Relaxed structures: Im-3m Cr(110) on Fd-3m MgSc2S4(110)

6 cells of Cr(110) on 1 of MgSc2S4(110), with [1-12] along [1-10]; the film is strained by +4.0% and +4.0% in the plane and −4.4% along its normal. The learned potential PET-MAD placed the film on the substrate, for up to three pairs of terminations. DFT then relaxed up to 6 Å on each side of the interface, with the rest of the substrate held and the rest of the film rigid, and the same atoms of each slab alone.

The interface (Cr72Mg10S40Sc20), relaxed in r2SCAN+rVV10:
142
Lattice="7.5195 0 0 0 10.6342 0 0 0 43.2" pbc="T T F"
S 3.776 6.367 6.596
S 3.757 1.553 6.932
Sc 3.76 4.106 7.116
Mg 3.76 7.926 8.426
S 1.918 3.827 8.728
S 5.599 3.829 8.734
S 1.801 9.395 8.672
S 5.714 9.401 8.677
Sc 2.06 1.17 8.774
Sc 5.458 1.175 8.774
Mg -0.001 5.178 9
S 0.001 1.29 10.326
Sc 0 9.346 10.439
S 3.757 1.477 10.546
Sc 3.76 4.069 10.626
S 3.759 6.582 10.648
S 7.518 6.778 10.686
Mg 3.76 0 12.436
Mg 0 2.659 12.436
S 1.991 4.066 12.436
S 5.529 4.066 12.436
Sc 1.88 6.646 12.436
Sc 5.64 6.646 12.436
S 1.769 9.226 12.436
S 5.751 9.226 12.436
S 3.76 6.568 14.205
S 0 6.725 14.205
Sc 3.76 3.988 14.316
Sc 0 9.305 14.316
S 0 1.251 14.427
S 3.76 1.408 14.427
Sc 1.88 1.329 16.196
Sc 5.64 1.329 16.196
S 1.991 3.909 16.196
S 5.529 3.909 16.196
Mg 0 5.317 16.196
Mg 3.76 7.976 16.196
S 1.769 9.383 16.196
S 5.751 9.383 16.196
S 0 1.251 17.965
S 3.76 1.408 17.965
Sc 3.76 3.988 18.076
Sc 0 9.305 18.076
S 3.76 6.568 18.187
S 0 6.725 18.187
S 5.581 4.062 19.799
S 1.944 4.028 19.853
Mg 3.819 10.585 19.895
Mg 7.491 2.568 20.041
Sc 1.882 6.604 19.976
Sc 5.668 6.644 19.985
S 1.795 9.204 20.004
S 5.813 9.202 20.071
Sc 3.794 3.847 21.581
S 3.786 6.539 21.697
S 0.011 6.702 21.843
S 3.783 1.263 21.947
Sc 0.162 9.207 21.905
S 7.314 1.087 22.011
S 5.805 3.832 23.162
S 1.934 3.933 23.347
Mg 3.671 8.357 23.427
Sc 1.785 1.381 23.48
Sc 5.561 1.373 23.95
S 1.59 9.498 23.993
Mg 0.085 5.42 24.2
Sc 4.032 4.367 24.695
S 5.447 9.532 24.741
S 3.34 6.711 25.175
S 3.425 1.802 25.281
Cr 1.694 9.223 26.616
Cr 6.774 7.353 26.725
Cr 6.761 10.114 26.738
Cr 4.335 0.261 26.767
Cr 6.786 2.132 26.781
Cr 1.706 3.881 26.837
Cr 1.695 6.523 26.816
Cr 4.216 8.281 26.793
Cr 1.748 1.234 26.859
Cr 6.711 4.751 26.856
Cr 4.313 2.999 27.041
Cr 4.306 5.607 27.024
Cr 0.495 8.303 28.822
Cr 5.524 9.184 28.845
Cr 3.009 10.049 28.834
Cr 0.512 0.307 28.857
Cr 5.546 1.181 28.886
Cr 3.029 2.046 28.932
Cr 0.505 2.969 28.895
Cr 2.996 4.741 28.931
Cr 0.489 5.641 28.887
Cr 5.52 6.551 28.908
Cr 2.991 7.425 28.889
Cr 5.543 3.862 28.956
Cr 4.271 0.299 30.947
Cr 1.751 6.524 30.947
Cr 6.777 7.419 30.942
Cr 4.263 8.3 30.944
Cr 1.753 9.175 30.936
Cr 6.779 10.057 30.938
Cr 1.758 1.182 30.951
Cr 6.782 2.077 30.956
Cr 4.273 2.963 30.969
Cr 1.757 3.852 30.955
Cr 6.78 4.753 30.964
Cr 4.264 5.639 30.963
Cr 0.507 0.311 33.013
Cr 5.52 1.197 33.013
Cr 3.014 2.083 33.013
Cr 0.507 2.97 33.013
Cr 5.52 3.856 33.013
Cr 3.014 4.742 33.013
Cr 0.507 5.628 33.013
Cr 5.52 6.514 33.013
Cr 3.014 7.401 33.013
Cr 0.507 8.287 33.013
Cr 5.52 9.173 33.013
Cr 3.014 10.059 33.013
Cr 4.267 0.311 35.007
Cr 1.761 1.197 35.007
Cr 6.774 2.083 35.007
Cr 4.267 2.97 35.007
Cr 1.761 3.856 35.007
Cr 6.774 4.742 35.007
Cr 4.267 5.628 35.007
Cr 1.761 6.514 35.007
Cr 6.774 7.401 35.007
Cr 4.267 8.287 35.007
Cr 1.761 9.173 35.007
Cr 6.774 10.059 35.007
Cr 0.507 0.311 37.001
Cr 5.52 1.197 37.001
Cr 3.014 2.083 37.001
Cr 0.507 2.97 37.001
Cr 5.52 3.856 37.001
Cr 3.014 4.742 37.001
Cr 0.507 5.628 37.001
Cr 5.52 6.514 37.001
Cr 3.014 7.401 37.001
Cr 0.507 8.287 37.001
Cr 5.52 9.173 37.001
Cr 3.014 10.059 37.001

The strained slab of Im-3m Cr(110) alone (Cr72), relaxed in r2SCAN+rVV10:
72
Lattice="7.5195 0 0 0 10.6342 0 0 0 23.04" pbc="T T F"
Cr 4.635 0.725 6.395
Cr 2.128 1.611 6.395
Cr 7.141 2.497 6.395
Cr 4.635 3.384 6.395
Cr 2.128 4.27 6.395
Cr 7.141 5.156 6.395
Cr 4.635 6.042 6.395
Cr 2.128 6.928 6.395
Cr 7.141 7.814 6.395
Cr 4.635 8.701 6.395
Cr 2.128 9.587 6.395
Cr 7.141 10.473 6.395
Cr 0.875 0.725 8.426
Cr 5.888 1.611 8.426
Cr 3.381 2.497 8.426
Cr 0.875 3.384 8.426
Cr 5.888 4.27 8.426
Cr 3.381 5.156 8.426
Cr 0.875 6.042 8.426
Cr 5.888 6.928 8.426
Cr 3.381 7.814 8.426
Cr 0.875 8.701 8.426
Cr 5.888 9.587 8.426
Cr 3.381 10.473 8.426
Cr 4.634 0.725 10.469
Cr 2.128 1.611 10.469
Cr 7.141 2.497 10.469
Cr 4.634 3.384 10.469
Cr 2.128 4.27 10.469
Cr 7.141 5.156 10.469
Cr 4.634 6.042 10.469
Cr 2.128 6.928 10.469
Cr 7.141 7.814 10.469
Cr 4.634 8.701 10.469
Cr 2.128 9.587 10.469
Cr 7.141 10.473 10.469
Cr 0.875 0.725 12.517
Cr 5.888 1.611 12.517
Cr 3.381 2.497 12.517
Cr 0.875 3.384 12.517
Cr 5.888 4.27 12.517
Cr 3.381 5.156 12.517
Cr 0.875 6.042 12.517
Cr 5.888 6.928 12.517
Cr 3.381 7.814 12.517
Cr 0.875 8.701 12.517
Cr 5.888 9.587 12.517
Cr 3.381 10.473 12.517
Cr 4.634 0.725 14.511
Cr 2.128 1.611 14.511
Cr 7.141 2.497 14.511
Cr 4.634 3.384 14.511
Cr 2.128 4.27 14.511
Cr 7.141 5.156 14.511
Cr 4.634 6.042 14.511
Cr 2.128 6.928 14.511
Cr 7.141 7.814 14.511
Cr 4.634 8.701 14.511
Cr 2.128 9.587 14.511
Cr 7.141 10.473 14.511
Cr 0.875 0.725 16.505
Cr 5.888 1.611 16.505
Cr 3.381 2.497 16.505
Cr 0.875 3.384 16.505
Cr 5.888 4.27 16.505
Cr 3.381 5.156 16.505
Cr 0.875 6.042 16.505
Cr 5.888 6.928 16.505
Cr 3.381 7.814 16.505
Cr 0.875 8.701 16.505
Cr 5.888 9.587 16.505
Cr 3.381 10.473 16.505
